Relaxed crystal structures

Bi2Sn2O7 (Fd-3m), relaxed in r2SCAN:
{"group": "Fd-3m", "origin": 2, "cell": {"a": 10.63}, "sites": [["Bi", "16c", 0, 0, 0], ["Sn", "16d", 0.5, 0.5, 0.5], ["O", "8a", 0.125, 0.125, 0.125], ["O", "48f", 0.4191, 0.125, 0.125]]}

Tb2Ti2O7 (Fd-3m), relaxed in r2SCAN:
{"group": "Fd-3m", "origin": 2, "cell": {"a": 10.117}, "sites": [["Tb", "16c", 0, 0, 0], ["Ti", "16d", 0.5, 0.5, 0.5], ["O", "8a", 0.125, 0.125, 0.125], ["O", "48f", 0.4209, 0.125, 0.125]]}

Ca2Nb2O7 (Fd-3m), relaxed in r2SCAN:
{"group": "Fd-3m", "origin": 2, "cell": {"a": 10.435}, "sites": [["Ca", "16c", 0, 0, 0], ["Nb", "16d", 0.5, 0.5, 0.5], ["O", "8a", 0.125, 0.125, 0.125], ["O", "48f", 0.4325, 0.125, 0.125]]}

Ho2Sn2O7 (Fd-3m), relaxed in r2SCAN:
{"group": "Fd-3m", "origin": 2, "cell": {"a": 10.362}, "sites": [["Ho", "16c", 0, 0, 0], ["Sn", "16d", 0.5, 0.5, 0.5], ["O", "8a", 0.125, 0.125, 0.125], ["O", "48f", 0.4114, 0.125, 0.125]]}
